Relaxed structures: R-3c Ga2O3(01-12) on Cmcm CsCuO(100)

2 cells of Ga2O3(01-12) on 1 of CsCuO(100), with [2-1-10] along [001]; the film is strained by −1.4% and −4.0% in the plane and +3.2% along its normal. The learned potential PET-MAD placed the film on the substrate, for up to three pairs of terminations. DFT then relaxed up to 6 Å on each side of the interface, with the rest of the substrate held and the rest of the film rigid, and the same atoms of each slab alone.

The interface (16 Cs, 16 Cu, 40 Ga and 76 O atoms), relaxed in r2SCAN+rVV10:
148
Lattice="4.9161 0 0 0 10.2176 0 0 0 56" pbc="T T F"
Cs 1.233 2.037 7.532
Cs 3.693 8.2 7.537
O 3.677 3.778 7.689
Cu 2.45 5.121 7.681
Cu 4.91 5.117 7.681
O 1.221 6.461 7.688
Cu 0 0.002 10.471
Cu 2.457 0.006 10.471
O 1.227 1.343 10.464
O 3.684 8.884 10.471
Cs 3.691 3.24 10.613
Cs 1.236 6.99 10.616
Cs 1.229 1.838 13.572
O 3.687 3.764 13.572
Cu 0 5.109 13.572
Cu 2.458 5.109 13.572
O 1.229 6.453 13.572
Cs 3.687 8.38 13.572
Cu 0 0 16.575
Cu 2.458 0 16.575
O 1.229 1.344 16.575
Cs 3.687 3.271 16.575
Cs 1.229 6.947 16.575
O 3.687 8.873 16.575
Cs 1.229 1.838 19.578
O 3.687 3.764 19.578
Cu 0 5.109 19.578
Cu 2.458 5.109 19.578
O 1.229 6.453 19.578
Cs 3.687 8.38 19.578
Cu 0 0 22.581
Cu 2.458 0 22.581
O 1.229 1.344 22.581
Cs 3.687 3.271 22.581
Cs 1.229 6.947 22.581
O 3.687 8.873 22.581
Cs 3.664 8.425 25.53
Cs 1.243 1.765 25.573
O 3.647 3.817 25.605
Cu 2.419 5.143 25.596
Cu 4.878 5.136 25.611
O 1.186 6.474 25.618
O 4.023 0.603 27.384
Cu 0.363 10.056 28.414
Cs 3.495 3.171 28.51
Cu 2.837 10.054 28.509
Cs 1.186 6.523 28.656
O 1.578 9.195 29.493
O 4.184 4.91 30.954
O 0.211 2.311 31.148
Ga 0.977 9.184 31.238
O 0.271 7.4 31.264
O 4.183 9.929 31.28
Ga 3.567 1.416 31.672
Ga 0.745 4.03 31.679
Ga 3.61 6.548 31.677
O 2.463 2.878 32.239
O 2.512 7.957 32.242
O 1.947 0.312 32.256
O 1.926 5.404 32.261
Ga 1.014 1.693 33.106
Ga 1.022 6.954 33.076
Ga 3.481 9.363 33.075
Ga 3.315 4.268 33.189
O 4.192 1.042 33.519
O 0.172 3.568 33.487
O 4.194 6.062 33.487
O 0.233 8.66 33.573
O 1.716 1.885 34.89
O 2.651 4.424 34.937
O 1.729 6.973 34.903
O 2.706 9.536 34.899
Ga 3.427 1.117 35.261
Ga 0.938 3.681 35.265
Ga 3.438 6.265 35.256
Ga 0.983 8.809 35.267
O 4.39 2.548 36.072
O 4.903 5.101 36.071
O 4.401 7.647 36.102
O 0.006 10.216 36.092
Ga 0.962 1.404 36.885
Ga 3.429 3.958 36.885
Ga 0.962 6.513 36.885
Ga 3.429 9.067 36.885
O 2.685 0.675 37.21
O 1.706 3.23 37.211
O 2.685 5.784 37.21
O 1.706 8.338 37.211
O 0.226 1.556 38.666
O 4.165 4.11 38.667
O 0.226 6.665 38.666
O 4.165 9.219 38.667
Ga 3.42 0.827 38.991
Ga 0.971 3.382 38.992
Ga 3.42 5.936 38.991
Ga 0.971 8.49 38.992
O 2.455 2.237 39.812
O 1.937 4.791 39.812
O 2.455 7.345 39.812
O 1.937 9.9 39.812
Ga 0.971 1.093 40.631
Ga 3.42 3.648 40.631
Ga 0.971 6.202 40.631
Ga 3.42 8.756 40.631
O 4.164 0.364 40.957
O 0.227 2.919 40.956
O 4.164 5.473 40.957
O 0.227 8.027 40.956
O 1.707 1.244 42.413
O 2.684 3.8 42.412
O 1.707 6.353 42.413
O 2.684 8.908 42.412
Ga 3.429 0.516 42.738
Ga 0.962 3.071 42.737
Ga 3.429 5.625 42.738
Ga 0.962 8.18 42.737
O 4.395 1.926 43.558
O 4.913 4.48 43.558
O 4.395 7.035 43.558
O 4.913 9.589 43.558
Ga 0.961 0.784 44.369
Ga 3.429 3.338 44.371
Ga 0.961 5.893 44.369
Ga 3.429 8.447 44.371
O 2.678 0.047 44.72
O 1.713 2.602 44.722
O 2.678 5.156 44.72
O 1.713 7.711 44.722
O 0.209 0.91 46.121
O 4.181 3.464 46.122
O 0.209 6.019 46.121
O 4.181 8.573 46.122
Ga 3.381 0.184 46.521
Ga 1.009 2.74 46.523
Ga 3.381 5.293 46.521
Ga 1.009 7.848 46.523
O 2.481 1.628 47.364
O 1.911 4.184 47.363
O 2.481 6.737 47.364
O 1.911 9.293 47.363
Ga 0.798 0.462 47.993
Ga 3.593 3.017 47.992
Ga 0.798 5.571 47.993
Ga 3.593 8.125 47.992
O 0.273 2.196 48.424
O 4.12 4.748 48.427
O 0.273 7.304 48.424
O 4.12 9.857 48.427

The strained slab of R-3c Ga2O3(01-12) alone (40 Ga and 60 O atoms), relaxed in r2SCAN+rVV10:
100
Lattice="4.9161 0 0 0 10.2176 0 0 0 30.24" pbc="T T F"
O 0.286 2.264 6.529
O 4.146 4.818 6.529
O 0.286 7.372 6.529
O 4.146 9.927 6.529
Ga 3.606 1.443 6.945
Ga 0.826 3.998 6.945
Ga 3.606 6.552 6.945
Ga 0.826 9.106 6.945
O 1.934 0.286 7.573
O 2.497 2.84 7.574
O 1.934 5.395 7.574
O 2.497 7.949 7.574
Ga 1.025 1.728 8.413
Ga 3.407 4.282 8.413
Ga 1.024 6.837 8.413
Ga 3.407 9.391 8.413
O 4.199 1.008 8.819
O 0.232 3.562 8.819
O 4.199 6.117 8.819
O 0.232 8.671 8.819
O 1.732 1.864 10.211
O 2.7 4.417 10.21
O 1.732 6.972 10.211
O 2.7 9.526 10.21
Ga 3.448 1.129 10.567
Ga 0.983 3.684 10.567
Ga 3.448 6.238 10.567
Ga 0.983 8.793 10.567
O 4.415 2.54 11.384
O 0.016 5.094 11.385
O 4.415 7.648 11.384
O 0.016 10.203 11.384
Ga 0.982 1.396 12.187
Ga 3.449 3.95 12.187
Ga 0.982 6.505 12.187
Ga 3.449 9.059 12.187
O 2.705 0.667 12.512
O 1.726 3.221 12.513
O 2.705 5.776 12.512
O 1.726 8.33 12.513
O 0.246 1.548 13.969
O 4.185 4.101 13.969
O 0.246 6.657 13.969
O 4.185 9.21 13.969
Ga 3.44 0.819 14.293
Ga 0.991 3.373 14.294
Ga 3.44 5.928 14.293
Ga 0.991 8.482 14.294
O 2.474 2.228 15.114
O 1.957 4.783 15.114
O 2.474 7.337 15.114
O 1.957 9.892 15.114
Ga 0.991 1.085 15.933
Ga 3.44 3.639 15.933
Ga 0.991 6.194 15.933
Ga 3.44 8.748 15.933
O 4.184 0.356 16.259
O 0.247 2.911 16.258
O 4.184 5.465 16.259
O 0.247 8.019 16.258
O 1.727 1.236 17.715
O 2.704 3.791 17.715
O 1.727 6.345 17.715
O 2.704 8.9 17.715
Ga 3.449 0.508 18.04
Ga 0.982 3.063 18.039
Ga 3.449 5.617 18.04
Ga 0.982 8.171 18.039
O 4.415 1.918 18.86
O 0.016 4.472 18.86
O 4.415 7.027 18.86
O 0.016 9.581 18.86
Ga 0.981 0.776 19.671
Ga 3.449 3.33 19.673
Ga 0.981 5.885 19.671
Ga 3.449 8.438 19.673
O 2.697 0.039 20.022
O 1.733 2.594 20.024
O 2.697 5.148 20.022
O 1.733 7.703 20.024
O 0.229 0.902 21.423
O 4.201 3.456 21.424
O 0.229 6.011 21.423
O 4.201 8.565 21.424
Ga 3.401 0.176 21.823
Ga 1.029 2.731 21.825
Ga 3.401 5.285 21.823
Ga 1.029 7.84 21.825
O 2.501 1.62 22.666
O 1.931 4.176 22.665
O 2.501 6.729 22.666
O 1.931 9.284 22.665
Ga 0.818 0.454 23.295
Ga 3.613 3.008 23.294
Ga 0.818 5.562 23.295
Ga 3.613 8.117 23.294
O 0.293 2.187 23.726
O 4.14 4.74 23.729
O 0.293 7.296 23.726
O 4.14 9.849 23.729
